Relaxed point defects in AsS (P21/c)

Each is one defect in a periodic cell, named by the atoms that it adds and removes. Nearby atoms may have rearranged, and its site needn't be the most stable one. Unless it was free, the lattice is the bulk crystal's, which may come from another functional.

One interstitial Co atom (As32CoS32, charge +2, atomic moments summing to 2.7 μB), loosely relaxed in r2SCAN+rVV10:
65
Lattice="8.8811 0 8.343 1.1023 9.5817 -8.3606 -1.1023 9.5817 8.3606" pbc="T T T"
As 1.579 10.033 -5.552
S 3.213 9.539 -4.016
As 2.034 6.452 -2.874
S 1.871 12.269 -2.703
S 5.531 9.333 -1.721
As 0.796 13.948 -1.702
As 0.997 4.505 -1.637
As 3.953 6.097 -1.257
S 1.967 9.085 -0.409
As 6.897 8.228 -0.294
S 2.389 14.414 0.014
S 2.45 5.014 0.057
As 3.101 10.913 0.329
S 8.042 10.039 0.474
As 6.089 12.964 1.227
As 1.26 8.08 1.422
As 1.552 17.757 1.493
S 1.329 2.125 1.553
S 1.415 11.732 1.643
Co 1.159 15.385 1.626
S 4.459 9.855 1.797
S 4.951 5.05 2.286
S 4.954 14.557 2.339
S 7.992 6.89 2.695
As 8.141 12.801 2.701
As 0.448 10.028 2.781
As 3.33 8.243 2.872
As 3.579 18.066 2.959
S 1.46 5.346 3.653
S 1.935 15.044 3.751
As 6.282 15.635 3.826
As 6.194 6.073 3.876
S 6.914 9.729 4.047
S 2.003 9.389 4.329
As 2.528 3.514 4.445
As 2.743 12.959 4.528
S 7.403 13.767 4.543
S 7.253 4.195 4.648
As 0.645 6.353 5.438
As 5.585 10.887 5.48
As 5.537 1.399 5.594
As 8.432 9.062 5.622
S 0.835 12.358 5.593
S 3.789 4.558 6.019
S 3.984 13.986 6.107
S 4.414 9.297 6.552
S 7.435 7.372 6.738
S 7.47 17.034 6.724
As 7.628 1.499 7.017
As 2.63 6.184 7.013
As 7.629 11.012 6.976
S 0.967 9.039 7.902
As 5.739 8.201 8.025
S 6.292 4.582 8.168
S 6.475 14.177 8.261
As 1.962 10.974 8.614
S 6.898 10.01 8.792
As 4.999 13.018 9.588
As 7.844 5.201 9.733
As 7.76 14.701 10.021
S 3.435 10.098 10.108
S 6.872 6.87 10.916
As 6.903 12.693 11.251
S 5.726 9.841 12.453
As 7.317 9.161 13.95

One interstitial Ni atom (As32NiS32, charge +2), loosely relaxed in r2SCAN+rVV10:
65
Lattice="8.8811 0 8.343 1.1023 9.5817 -8.3606 -1.1023 9.5817 8.3606" pbc="T T T"
As 1.909 10.149 -5.507
S 3.548 9.339 -4.16
As 1.946 6.344 -2.869
S 2.463 12.326 -2.233
As 1.029 4.467 -1.465
As 3.992 6.125 -1.392
S 5.414 9.722 -1.347
As 1.329 13.885 -1.149
S 2.066 9.064 -0.301
As 6.758 8.413 -0.105
S 2.633 5.032 0.07
S 2.937 15.109 0.15
S 8.249 10.1 0.483
As 3.071 10.848 0.707
As 1.19 7.946 1.383
As 1.182 17.711 1.425
S 1.829 2.144 1.598
As 6.546 12.186 1.59
S 1.226 11.564 1.828
S 4.322 9.685 2.183
S 5.017 13.918 2.18
S 4.955 5.18 2.403
S 8.122 6.908 2.532
As 3.405 17.614 2.606
As 0.19 9.807 2.785
As 8.583 12.97 2.828
As 3.104 8.014 3.049
As 6.064 15.43 3.623
S 1.506 14.815 3.705
S 1.363 5.235 3.82
As 6.375 6.237 3.814
S 7.22 10.024 3.921
S 1.664 9.143 4.416
As 2.521 12.936 4.526
S 7.533 13.937 4.516
S 7.383 4.356 4.638
As 2.829 3.743 4.719
As 5.781 11.157 5.286
As 0.318 6.197 5.513
As 8.698 9.366 5.55
As 5.502 1.559 5.752
S 0.777 12.262 5.81
S 3.939 13.998 5.934
S 3.881 5.251 6.164
S 4.564 9.487 6.158
S 7.656 7.615 6.514
As 2.352 6.976 6.756
S 7.072 17.031 6.76
As 7.73 1.469 6.929
As 7.699 11.229 6.948
As 5.809 8.323 7.639
S 0.654 9.08 7.868
S 5.958 4.056 8.195
S 6.26 14.146 8.267
Ni 3.896 4.79 8.352
As 2.143 10.765 8.462
S 6.821 10.112 8.632
As 7.569 5.28 9.49
S 3.488 9.459 9.707
As 4.897 13.054 9.724
As 7.867 14.705 9.802
S 6.432 6.839 10.571
As 6.939 12.834 11.208
S 5.358 9.831 12.519
As 6.998 9.025 13.869

One interstitial Ni atom (As32NiS32, charge +4), loosely relaxed in r2SCAN+rVV10:
65
Lattice="8.8811 0 8.343 1.1023 9.5817 -8.3606 -1.1023 9.5817 8.3606" pbc="T T T"
As 1.485 9.197 -5.249
S 3.345 8.804 -4.021
As 1.641 6.278 -3.198
S 2.347 12.538 -2.282
As 3.576 6.458 -1.604
S 5.474 9.287 -1.615
As 0.564 4.724 -1.533
As 1.192 14.221 -1.39
S 2.074 9.221 -0.716
As 6.89 8.038 -0.253
S 2.13 5.621 0.045
S 2.883 15.171 0.005
As 3.9 10.473 0.137
S 7.942 9.809 0.686
Ni 0.575 10.317 0.666
As 1.244 7.799 0.859
As 1.579 16.9 1.141
S 2.07 11.734 1.433
As 6.109 12.776 1.593
S 4.665 9.13 1.734
S 5.037 4.921 1.991
S 8.178 6.53 2.234
S 0.986 1.646 2.299
As 3.075 7.801 2.609
As 3.543 17.437 2.721
As 8.294 13.115 2.827
As 0.72 10.824 2.936
S 4.784 14.053 2.852
As 6.333 6.048 3.479
S 1.192 5.287 3.6
S 1.42 14.468 3.696
S 1.846 9.134 3.933
S 7.023 10.41 3.929
As 5.986 15.533 4.084
As 2.637 3.753 4.463
S 7.2 4.253 4.565
S 7.608 14.019 4.722
As 2.362 12.845 4.993
As 8.848 9.927 5.136
As 0.527 6.488 5.33
As 5.764 11.36 5.57
S 3.924 5.17 5.664
As 5.446 1.548 5.932
S 8.111 7.918 6.009
S 0.526 12.427 6.273
S 3.628 14.197 6.29
S 4.816 9.545 6.499
As 2.717 6.8 6.566
S 7.422 17.027 6.666
As 7.718 11.724 7.221
As 7.54 1.445 7.352
As 6.414 8.312 7.467
S 0.633 8.987 8.029
S 6.505 13.585 8.147
S 5.863 4.587 8.366
S 7.296 10.088 8.754
As 1.538 10.779 9.13
As 7.358 5.59 9.737
As 4.952 12.649 9.67
As 8.045 14.245 9.877
S 3.248 9.68 10.078
S 6.159 7.065 10.945
As 6.871 12.537 11.315
S 5.466 9.991 12.697
As 7.179 9.282 14.04

One interstitial Ni atom (As32NiS32), loosely relaxed in r2SCAN+rVV10:
65
Lattice="8.8811 0 8.343 1.1023 9.5817 -8.3606 -1.1023 9.5817 8.3606" pbc="T T T"
As 1.344 10.019 -5.695
S 2.878 9.403 -4.123
As 1.706 6.238 -2.841
S 1.951 12.301 -2.481
S 5.46 9.46 -1.865
As 3.849 6.253 -1.486
As 1.19 4.168 -1.415
As 0.989 14.016 -1.357
S 2.011 9.105 -0.496
As 6.704 8.175 -0.447
S 2.758 4.978 0.038
S 2.534 14.596 0.232
As 3.141 10.917 0.32
S 7.935 9.859 0.438
As 1.287 8.06 1.301
As 1.155 17.692 1.322
As 6.374 12.869 1.382
S 1.16 2.239 1.48
S 1.405 11.679 1.584
S 4.47 9.79 1.762
S 5.175 14.587 2.154
S 4.944 4.978 2.483
S 7.914 6.903 2.539
As 0.439 9.975 2.709
As 3.328 8.157 2.801
As 3.168 17.843 2.848
As 8.286 12.863 3.037
S 1.328 14.903 3.656
As 6.343 15.783 3.707
S 1.536 5.349 3.873
As 6.296 6.078 3.911
S 6.781 9.754 4.107
S 2.006 9.318 4.237
As 2.668 13.147 4.305
As 2.591 3.469 4.635
S 7.499 4.271 4.64
S 7.364 13.985 4.698
As 5.491 10.972 5.53
As 5.624 1.485 5.556
As 0.784 6.368 5.675
As 8.321 9.088 5.663
S 1.127 12.183 5.675
S 3.958 14.323 5.738
S 3.94 4.505 6.13
S 7.29 16.923 6.625
S 4.333 9.413 6.663
S 7.346 7.442 6.869
As 7.576 11.114 6.959
As 7.705 1.332 7.061
As 2.809 6.141 7.181
S 0.839 9.132 7.89
As 5.689 8.345 8.141
S 6.216 14.121 8.241
Ni 8.645 3.041 8.329
S 6.797 4.311 8.307
As 1.905 10.976 8.682
S 6.868 10.172 8.823
As 4.964 12.958 9.739
As 7.794 14.794 9.757
As 8.179 5.09 9.973
S 3.186 9.943 10.23
S 7.03 6.942 10.936
As 7.066 12.836 11.162
S 5.754 9.857 12.432
As 7.288 8.996 13.898

One interstitial Ni atom (As32NiS32, charge -2), loosely relaxed in r2SCAN+rVV10:
65
Lattice="8.8811 0 8.343 1.1023 9.5817 -8.3606 -1.1023 9.5817 8.3606" pbc="T T T"
As 1.973 9.67 -5.48
S 3.397 9.008 -4.012
As 1.816 6.609 -2.884
S 1.929 12.242 -2.205
As 4.053 6.503 -1.776
As 1.323 4.545 -1.42
S 5.455 10.114 -1.422
As 0.905 13.921 -0.98
S 2.104 9.121 -0.4
As 6.586 8.583 -0.23
S 3.075 5.218 -0.145
Ni 4.086 15.143 0.379
S 8.301 9.951 0.461
As 2.894 11.049 0.607
S 2.152 14.118 0.798
As 1.277 17.594 0.957
As 1.353 7.884 1.257
As 6.663 12.552 1.315
S 0.976 11.49 1.762
As 3.504 16.904 1.76
S 1.835 1.964 1.865
S 5.293 14.23 2.002
S 4.249 9.952 2.095
S 7.629 7.015 2.57
As 0.137 9.607 2.655
S 4.785 4.861 2.825
As 3.203 8.165 2.982
As 8.542 12.765 3.003
As 6.471 15.66 3.395
S 1.095 15.134 3.577
S 7.012 10.009 3.963
As 6.165 6.131 4.072
As 2.43 13.367 4.124
S 1.379 5.291 4.181
S 1.635 9.122 4.303
S 7.547 14.017 4.538
S 7.559 4.448 4.742
As 2.574 3.582 5.086
As 5.607 11.193 5.318
S 3.961 14.539 5.316
As 8.502 9.371 5.584
S 1.073 12.455 5.685
As 5.759 1.828 5.773
As 0.495 6.307 5.984
S 4.423 9.54 6.233
S 7.506 7.642 6.647
S 6.733 17.04 6.613
S 3.774 4.838 6.677
As 2.725 6.865 6.924
As 7.542 11.281 6.94
As 7.939 1.306 6.966
S 0.803 9.357 7.644
As 5.654 8.395 7.785
S 6.9 4.101 8.227
S 5.813 14.131 8.379
S 6.694 10.22 8.674
As 2.192 10.832 8.66
As 7.494 14.957 9.714
As 8.31 4.953 9.804
S 3.468 9.323 9.761
As 4.827 12.9 10.021
S 7.144 6.752 10.548
As 7.037 13 11.246
S 5.468 10.053 12.496
As 6.924 8.888 13.793

One interstitial Ni atom (As32NiS32, charge -1, atomic moments summing to 0.6 μB), relaxed in r2SCAN+rVV10:
65
Lattice="8.8811 0 8.343 1.1023 9.5817 -8.3606 -1.1023 9.5817 8.3606" pbc="T T T"
As 1.509 10.017 -5.327
S 3.03 9.1 -3.842
As 1.73 6.289 -2.96
S 1.882 12.284 -2.507
S 5.552 9.44 -1.773
As 3.822 6.309 -1.58
As 1.156 4.247 -1.503
As 0.958 13.994 -1.35
S 1.968 9.066 -0.512
As 6.811 8.196 -0.353
S 2.715 5.055 -0.037
S 2.521 14.529 0.236
As 3.113 10.88 0.272
S 8.029 9.876 0.542
As 1.247 8.043 1.298
As 6.335 12.927 1.349
S 1.148 2.43 1.394
As 1.206 17.785 1.536
S 1.396 11.663 1.554
S 4.443 9.772 1.727
S 5.164 14.634 2.176
S 4.911 4.933 2.44
S 7.887 6.873 2.587
As 0.427 9.973 2.696
As 3.293 8.153 2.782
As 3.301 17.891 2.918
As 8.281 12.86 2.962
S 1.369 14.888 3.572
As 6.361 15.803 3.749
S 1.509 5.339 3.88
As 6.249 6.006 3.903
S 6.784 9.766 4.024
S 1.988 9.315 4.232
As 2.66 13.134 4.291
As 2.528 3.42 4.593
S 7.461 4.191 4.583
S 7.363 13.943 4.663
As 5.431 10.866 5.488
As 5.672 1.472 5.621
As 8.357 9.136 5.554
As 0.791 6.346 5.705
S 1.105 12.202 5.65
S 3.943 14.331 5.71
S 3.895 4.416 6.11
S 4.34 9.264 6.633
S 7.382 16.942 6.692
S 7.43 7.442 6.762
As 7.494 11.077 6.924
As 7.736 1.359 7.134
As 2.811 6.064 7.201
S 0.823 9.157 8.021
As 5.742 8.22 8.076
S 6.209 14.187 8.194
Ni 8.587 3.173 8.256
S 6.735 4.401 8.259
As 1.834 11.097 8.704
S 6.847 10.08 8.785
As 4.944 12.966 9.63
As 7.777 14.817 9.745
As 8.185 5.089 9.91
S 3.098 10.181 10.369
S 7.021 6.973 10.973
As 7.028 12.815 11.076
S 5.81 9.858 12.498
As 7.352 9.028 13.969

One interstitial Ni atom (As32NiS32, charge +1, atomic moments summing to 0.9 μB), relaxed in r2SCAN+rVV10:
65
Lattice="8.8811 0 8.343 1.1023 9.5817 -8.3606 -1.1023 9.5817 8.3606" pbc="T T T"
As 1.382 9.969 -5.669
S 2.896 9.384 -4.081
As 1.669 6.264 -2.892
S 1.923 12.292 -2.501
S 5.511 9.488 -1.895
As 1.219 4.198 -1.49
As 3.809 6.312 -1.52
As 0.99 14.004 -1.348
As 6.727 8.17 -0.484
S 1.952 9.092 -0.532
S 2.727 5.018 0.004
S 2.55 14.571 0.226
As 3.12 10.889 0.265
S 7.903 9.846 0.497
As 1.245 8.065 1.283
As 1.226 17.653 1.349
As 6.32 12.858 1.409
S 1.226 2.174 1.501
S 1.424 11.677 1.572
S 4.449 9.742 1.691
S 5.162 14.614 2.172
S 4.922 4.96 2.468
S 7.858 6.94 2.519
As 0.448 9.988 2.702
As 3.302 8.136 2.764
As 3.214 17.836 2.901
As 8.204 12.804 3.097
S 1.307 14.902 3.627
As 6.332 15.768 3.733
S 1.541 5.332 3.862
As 6.258 6.083 3.895
S 6.703 9.767 4.103
S 2.019 9.318 4.22
As 2.685 13.181 4.288
As 2.575 3.439 4.623
S 7.503 4.292 4.602
S 7.309 13.967 4.736
As 5.685 1.505 5.547
As 8.272 9.111 5.633
As 5.44 10.974 5.561
As 0.798 6.345 5.673
S 1.156 12.194 5.663
S 3.942 14.395 5.72
S 3.943 4.464 6.105
S 7.389 16.974 6.638
S 4.304 9.401 6.692
S 7.309 7.458 6.84
As 7.537 11.107 6.97
As 7.668 1.322 7.142
As 2.828 6.104 7.163
S 0.914 9.087 7.913
As 5.675 8.338 8.151
S 6.197 14.171 8.211
Ni 8.679 3.06 8.344
S 6.767 4.314 8.365
As 1.98 10.937 8.686
S 6.859 10.157 8.839
As 4.968 12.975 9.705
As 7.769 14.857 9.722
As 8.127 5.067 10.108
S 3.233 9.938 10.281
S 7.069 6.884 10.944
As 7.08 12.88 11.112
S 5.895 9.91 12.47
As 7.398 9.063 13.966

One interstitial Ni atom (As32NiS32, charge +3, atomic moments summing to 0.6 μB), relaxed in r2SCAN+rVV10:
65
Lattice="8.8811 0 8.343 1.1023 9.5817 -8.3606 -1.1023 9.5817 8.3606" pbc="T T T"
As 1.357 9.93 -5.705
S 2.874 9.324 -4.137
As 1.593 6.208 -2.867
S 1.928 12.347 -2.478
S 5.487 9.527 -1.947
As 3.747 6.24 -1.488
As 1.22 4.13 -1.44
As 1.031 14.102 -1.365
As 6.708 8.215 -0.544
S 1.963 9.093 -0.536
S 2.689 4.946 0.065
As 3.124 10.901 0.242
S 2.578 14.663 0.224
S 7.907 9.877 0.459
As 1.28 8.071 1.291
As 1.19 17.591 1.307
As 6.399 12.822 1.429
S 1.297 2.12 1.508
S 1.434 11.706 1.549
S 4.489 9.785 1.662
S 5.192 14.553 2.157
S 4.892 4.939 2.477
S 7.779 6.974 2.502
As 3.361 8.179 2.745
As 0.475 10.012 2.683
As 3.176 17.713 2.879
As 8.25 12.804 3.166
S 1.238 14.821 3.677
S 1.603 5.363 3.838
As 6.299 15.714 3.756
As 6.211 6.092 3.904
S 6.703 9.887 4.121
S 2.07 9.365 4.194
As 2.628 13.104 4.352
As 2.595 3.451 4.647
S 7.493 4.314 4.615
S 7.299 13.941 4.786
As 5.66 1.544 5.489
As 0.854 6.417 5.617
As 8.308 9.207 5.612
As 5.436 11.063 5.598
S 1.102 12.088 5.74
S 3.888 14.303 5.786
S 3.959 4.471 6.138
S 7.391 17.006 6.588
S 4.311 9.445 6.678
S 7.345 7.52 6.759
As 7.545 11.17 7.011
As 7.658 1.332 7.088
As 2.868 6.157 7.144
S 0.901 9.024 7.879
As 5.706 8.356 8.099
S 6.134 14.179 8.204
Ni 8.654 2.993 8.425
S 6.847 4.34 8.385
As 2.068 10.801 8.666
S 6.868 10.162 8.847
As 4.951 12.964 9.721
As 7.689 14.885 9.713
As 8.14 5.12 10.215
S 3.261 9.78 10.269
S 7.021 6.908 10.988
As 7.072 12.901 11.129
S 5.89 9.95 12.437
As 7.406 9.075 13.908

One interstitial Fe atom (As32FeS32, charge +2, atomic moments summing to 3.6 μB), loosely relaxed in r2SCAN+rVV10:
65
Lattice="8.8811 0 8.343 1.1023 9.5817 -8.3606 -1.1023 9.5817 8.3606" pbc="T T T"
As 1.376 9.927 -5.707
S 2.866 9.307 -4.126
As 1.704 6.348 -2.901
S 1.902 12.291 -2.494
S 5.461 9.479 -1.927
As 1.302 4.28 -1.525
As 3.864 6.345 -1.526
As 0.998 14.014 -1.327
As 6.664 8.199 -0.468
S 1.959 9.119 -0.519
S 2.785 5.034 -0.003
S 2.568 14.578 0.242
As 3.105 10.936 0.267
S 7.914 9.914 0.385
As 1.271 8.091 1.301
As 1.212 17.633 1.266
As 6.382 12.841 1.456
S 1.331 2.158 1.567
S 1.403 11.71 1.575
S 4.46 9.819 1.692
S 5.186 14.578 2.18
S 4.899 4.971 2.512
S 7.857 6.955 2.516
As 0.452 10.011 2.71
As 3.334 8.202 2.773
As 3.186 17.758 2.842
As 8.241 12.804 3.176
S 1.297 14.938 3.629
As 6.316 15.724 3.77
S 1.559 5.343 3.88
As 6.257 6.109 3.905
S 6.672 9.8 4.131
S 2.032 9.363 4.23
As 2.694 13.22 4.273
As 2.564 3.411 4.638
S 7.502 4.319 4.626
S 7.305 13.948 4.797
As 5.638 1.414 5.392
As 8.253 9.138 5.649
As 5.417 11.005 5.599
As 0.83 6.352 5.702
S 1.166 12.23 5.656
S 3.964 14.42 5.7
S 3.951 4.413 6.11
S 4.287 9.421 6.73
S 7.293 16.919 6.658
As 7.633 1.256 6.931
S 7.283 7.492 6.855
As 7.521 11.128 7
As 2.868 6.075 7.172
S 0.892 9.104 7.847
As 5.668 8.36 8.193
S 6.154 14.151 8.243
Fe 8.677 3.027 8.311
S 6.795 4.351 8.408
As 2.051 10.884 8.64
S 6.85 10.179 8.87
As 7.739 14.844 9.734
As 4.944 12.975 9.769
As 8.222 5.097 10.251
S 3.232 9.865 10.259
S 7.08 6.855 11
As 7.071 12.876 11.151
S 5.825 9.753 12.345
As 7.311 8.927 13.87

One interstitial Fe atom (As32FeS32, charge +4, atomic moments summing to 2.2 μB), loosely relaxed in r2SCAN+rVV10:
65
Lattice="8.8811 0 8.343 1.1023 9.5817 -8.3606 -1.1023 9.5817 8.3606" pbc="T T T"
As 1.375 9.928 -5.749
S 2.866 9.348 -4.14
As 1.648 6.338 -2.862
S 1.8 12.24 -2.584
S 5.544 9.593 -1.97
As 3.832 6.398 -1.537
As 0.93 14.016 -1.456
As 1.3 4.29 -1.407
As 6.724 8.243 -0.572
S 1.943 9.11 -0.55
S 2.836 5.078 0.035
S 2.533 14.638 0.052
As 3.113 10.927 0.204
S 7.905 9.872 0.493
As 1.271 8.085 1.274
As 1.249 17.566 1.32
S 1.341 2.078 1.477
S 1.451 11.734 1.537
As 6.386 12.744 1.451
S 4.489 9.817 1.618
S 5.255 14.58 2.072
S 4.913 5.048 2.463
S 7.759 7.063 2.538
As 3.354 8.224 2.706
As 0.514 10.036 2.68
As 3.209 17.735 2.92
As 8.128 12.588 3.325
As 6.434 15.708 3.624
S 1.473 5.237 3.655
S 1.233 14.891 3.685
As 6.209 6.154 3.948
S 2.097 9.377 4.201
S 6.515 9.811 4.248
As 2.632 13.191 4.352
As 2.478 3.248 4.536
S 7.51 4.393 4.638
S 7.179 13.917 4.802
As 5.757 1.584 5.501
As 0.684 6.319 5.462
As 8.152 9.122 5.715
As 5.348 11.057 5.745
S 3.925 14.446 5.708
S 1.125 12.213 5.77
S 3.83 4.386 5.904
S 7.431 17.032 6.587
As 2.758 6.109 6.901
S 7.207 7.489 6.939
S 4.225 9.427 6.853
As 7.497 11.13 7.082
As 7.69 1.357 7.156
S 0.984 8.937 7.876
S 6.671 4.099 8.223
S 6.161 14.255 8.203
As 5.638 8.371 8.315
Fe 8.631 3.169 8.506
As 2.225 10.712 8.569
S 6.817 10.201 8.958
As 5.035 13.083 9.777
As 7.661 14.983 9.768
S 3.3 9.813 10.322
As 8.382 4.745 10.521
S 7.271 6.639 10.848
As 7.144 12.967 11.194
S 6.024 9.994 12.47
As 7.489 9.102 13.956

One interstitial Fe atom (As32FeS32, atomic moments summing to 2.1 μB), loosely relaxed in r2SCAN+rVV10:
65
Lattice="8.8811 0 8.343 1.1023 9.5817 -8.3606 -1.1023 9.5817 8.3606" pbc="T T T"
As 1.479 10.102 -5.597
S 2.984 9.591 -3.957
As 1.811 6.329 -2.872
S 1.782 12.416 -2.635
S 5.567 9.318 -1.873
As 1.029 4.35 -1.535
As 3.868 6.187 -1.396
As 1.04 14.151 -1.39
S 1.951 9.027 -0.512
As 6.864 8.251 -0.353
S 2.559 5.005 0.04
As 3.031 10.91 0.187
S 2.564 14.364 0.293
S 7.965 10.09 0.404
As 6.003 13.294 1.022
As 1.301 8.024 1.34
S 1.318 11.666 1.497
As 1.343 17.719 1.509
S 1.318 2.214 1.592
S 4.447 9.912 1.645
S 4.93 4.979 2.345
S 4.79 15.115 2.456
S 7.935 6.894 2.586
As 0.433 9.968 2.677
As 7.885 12.794 2.694
As 3.384 8.272 2.763
As 3.32 18.015 3.066
S 1.409 14.928 3.651
As 6.256 6.012 3.849
S 1.652 5.556 3.961
S 6.752 9.781 4.041
As 6.287 15.724 4.019
S 2.044 9.414 4.202
As 2.572 13.101 4.366
As 2.485 3.485 4.5
S 7.429 4.168 4.516
S 7.254 13.747 4.589
As 5.647 1.315 5.404
As 8.39 9.227 5.536
As 5.369 10.807 5.514
S 0.923 12.255 5.681
As 1.137 6.49 5.881
S 3.9 14.176 5.857
S 3.959 4.146 6.067
S 4.34 9.056 6.506
S 7.582 7.403 6.581
S 7.538 17.015 6.821
As 7.648 1.471 6.947
As 7.421 11.044 7.002
As 3.126 5.741 7.435
As 5.806 8.019 7.847
S 0.968 9.12 8.037
S 6.652 4.65 8.135
S 6.282 14.267 8.148
S 6.794 9.878 8.761
As 1.995 11.009 8.765
Fe 4.928 6.019 8.98
As 4.983 13.028 9.535
As 7.828 14.846 9.739
As 8.004 5.099 10.002
S 3.345 10.019 10.291
S 6.854 6.835 10.906
As 7.034 12.822 11.008
S 5.915 9.697 12.401
As 7.427 9.079 14.005

One interstitial Fe atom (As32FeS32, charge -2), loosely relaxed in r2SCAN+rVV10:
65
Lattice="8.8811 0 8.343 1.1023 9.5817 -8.3606 -1.1023 9.5817 8.3606" pbc="T T T"
As 1.59 10.297 -5.571
S 3.118 9.681 -3.986
As 2.062 6.267 -3.049
S 1.982 12.305 -2.499
S 5.513 9.427 -1.723
As 0.965 4.537 -1.533
As 3.973 6.097 -1.419
As 0.893 13.972 -1.448
S 1.966 9.094 -0.529
As 6.824 8.271 -0.28
S 2.463 5.207 0.047
S 2.448 14.741 0.046
As 3.224 10.764 0.352
S 7.935 10.072 0.572
As 0.961 8.167 1.248
As 6.042 13.341 1.199
S 1.571 2.22 1.505
S 1.587 11.738 1.607
As 1.14 17.751 1.614
S 4.41 9.505 1.817
S 5.274 15.378 1.909
S 4.977 4.992 2.362
S 8.019 6.839 2.587
As 8.1 13.216 2.573
As 0.36 10.139 2.653
As 3.062 7.958 2.799
As 3.231 17.887 3.038
S 1.665 14.586 3.65
S 1.191 5.268 3.657
As 6.425 16.152 3.709
As 6.322 6.034 3.859
S 1.921 9.191 4.251
S 6.851 9.734 4.259
S 7.273 14.133 4.42
As 2.493 3.593 4.502
S 7.446 4.172 4.565
As 2.583 12.753 4.654
As 0.44 6.328 5.445
As 8.565 9.155 5.627
As 5.578 1.548 5.707
S 3.773 4.82 5.878
As 5.638 10.779 5.898
S 0.758 12.223 5.908
S 3.918 13.884 6.078
S 7.834 7.247 6.755
S 7.414 17.068 6.784
As 2.524 6.396 6.901
S 4.601 9.121 6.924
As 7.618 1.535 7.148
As 7.822 10.91 7.21
As 5.748 7.217 7.775
S 6.36 4.23 7.875
S 0.79 8.992 8.074
S 6.333 14.132 8.211
As 2.104 10.764 8.654
Fe 7.642 7.494 9.032
S 7.269 9.783 9.052
As 8.039 5.201 9.213
As 4.994 12.96 9.621
As 7.884 14.737 9.779
S 3.384 9.691 10.174
As 7.047 12.751 11.089
S 7.201 7.466 11.237
S 5.733 9.955 12.562
As 7.296 9.21 14.037

One interstitial Fe atom (As32FeS32, charge -3, atomic moments summing to 2.6 μB), loosely relaxed in r2SCAN+rVV10:
65
Lattice="8.8811 0 8.343 1.1023 9.5817 -8.3606 -1.1023 9.5817 8.3606" pbc="T T T"
As 1.609 10.271 -5.522
S 3.175 9.703 -3.954
As 2.062 6.269 -3.061
S 1.938 12.323 -2.536
S 5.531 9.43 -1.659
As 0.914 4.545 -1.523
As 0.89 14.005 -1.474
As 3.955 6.044 -1.436
S 2.014 9.062 -0.492
As 6.844 8.266 -0.223
S 2.465 14.743 0.028
S 2.404 5.214 0.053
As 3.243 10.776 0.335
S 7.976 10.051 0.629
As 1.005 8.119 1.278
As 5.983 13.255 1.266
S 1.553 2.194 1.52
S 1.601 11.728 1.588
As 1.198 17.737 1.66
S 4.476 9.622 1.858
S 5.228 15.284 2.015
S 4.969 5.007 2.347
S 8.05 6.814 2.57
As 8.078 13.142 2.6
As 0.416 10.109 2.664
As 3.19 8.048 2.848
As 3.297 17.912 3.071
S 1.657 14.568 3.649
S 1.208 5.302 3.65
As 6.325 6.05 3.849
As 6.42 16.114 3.762
S 6.9 9.679 4.161
S 1.944 9.27 4.26
As 2.48 3.605 4.494
S 7.361 14.1 4.455
S 7.424 4.176 4.564
As 2.562 12.724 4.647
As 0.468 6.365 5.439
As 8.584 9.097 5.563
As 5.648 10.793 5.741
As 5.598 1.563 5.789
S 3.79 4.815 5.857
S 0.735 12.213 5.915
S 3.917 13.831 6.064
S 7.765 7.267 6.681
S 4.555 9.19 6.794
S 7.419 17.064 6.823
As 2.566 6.392 6.897
As 7.811 10.955 7.064
As 7.65 1.514 7.199
As 5.617 7.243 7.618
S 6.279 4.13 7.921
S 0.808 8.968 8.097
S 6.332 14.122 8.2
As 2.095 10.77 8.654
Fe 7.502 7.578 9.016
S 7.286 9.985 8.966
As 7.933 5.138 9.203
As 4.993 12.968 9.622
As 7.893 14.697 9.769
S 3.411 9.73 10.171
As 7.039 12.729 11.103
S 7.105 7.538 11.28
S 5.722 9.964 12.619
As 7.305 9.199 14.058

One interstitial Fe atom (As32FeS32, charge -1, atomic moments summing to 1.2 μB), relaxed in r2SCAN+rVV10:
65
Lattice="8.8811 0 8.343 1.1023 9.5817 -8.3606 -1.1023 9.5817 8.3606" pbc="T T T"
As 1.576 10.277 -5.562
S 3.106 9.652 -3.98
As 2.028 6.261 -3.028
S 1.978 12.307 -2.512
S 5.506 9.425 -1.721
As 1.001 4.474 -1.548
As 0.893 13.975 -1.458
As 3.958 6.098 -1.412
S 1.981 9.082 -0.499
As 6.82 8.262 -0.285
S 2.481 5.165 0.049
S 2.441 14.746 0.04
As 3.263 10.764 0.342
S 7.934 10.058 0.581
As 5.992 13.302 1.212
As 1.022 8.198 1.3
S 1.551 2.213 1.523
S 1.633 11.739 1.606
As 1.162 17.761 1.589
S 4.448 9.509 1.812
S 5.182 15.281 1.969
S 4.979 4.97 2.349
S 8.01 6.85 2.563
As 8.076 13.146 2.571
As 0.433 10.163 2.704
As 3.105 7.984 2.826
As 3.236 17.876 3.04
S 1.193 5.272 3.649
S 1.658 14.625 3.655
As 6.389 16.074 3.717
As 6.316 6.033 3.83
S 1.97 9.24 4.279
S 6.885 9.716 4.252
S 7.331 14.108 4.417
As 2.491 3.582 4.485
S 7.45 4.194 4.571
As 2.64 12.802 4.618
As 0.434 6.327 5.434
As 8.561 9.11 5.639
As 5.567 1.553 5.722
S 3.765 4.818 5.86
As 5.663 10.796 5.858
S 0.827 12.208 5.867
S 3.954 13.933 6.054
S 7.749 7.234 6.779
S 7.412 17.073 6.772
As 2.513 6.388 6.886
S 4.587 9.164 6.898
As 7.618 1.534 7.167
As 7.845 10.931 7.172
As 5.667 7.265 7.743
S 6.305 4.248 7.884
S 0.803 9.005 8.046
S 6.354 14.112 8.21
As 2.092 10.778 8.67
S 7.309 9.873 9.031
Fe 7.571 7.517 9.069
As 7.97 5.152 9.231
As 5.027 12.942 9.633
As 7.892 14.741 9.781
S 3.376 9.698 10.184
As 7.074 12.765 11.11
S 7.088 7.515 11.188
S 5.731 9.984 12.581
As 7.297 9.226 14.052
